Relaxed crystal structures

Ni2SiO4 (Fd-3m), relaxed in r2SCAN+U:
{"group": "Fd-3m", "origin": 2, "cell": {"a": 8.057}, "sites": [["Ni", "16c", 0, 0, 0], ["Si", "8b", 0.375, 0.375, 0.375], ["O", "32e", 0.2563, 0.2563, 0.2563]]}

Mn2GeO4 (Fd-3m), relaxed in r2SCAN+U:
{"group": "Fd-3m", "origin": 2, "cell": {"a": 8.558}, "sites": [["Ge", "8a", 0.125, 0.125, 0.125], ["Mn", "16d", 0.5, 0.5, 0.5], ["O", "32e", 0.2453, 0.2453, 0.2453]]}
